Relaxed crystal structures

PbSi (F-43m), relaxed in r2SCAN:
{"group": "F-43m", "cell": {"a": 6.209}, "sites": [["Pb", "4a", 0, 0, 0], ["Si", "4c", 0.25, 0.25, 0.25]]}
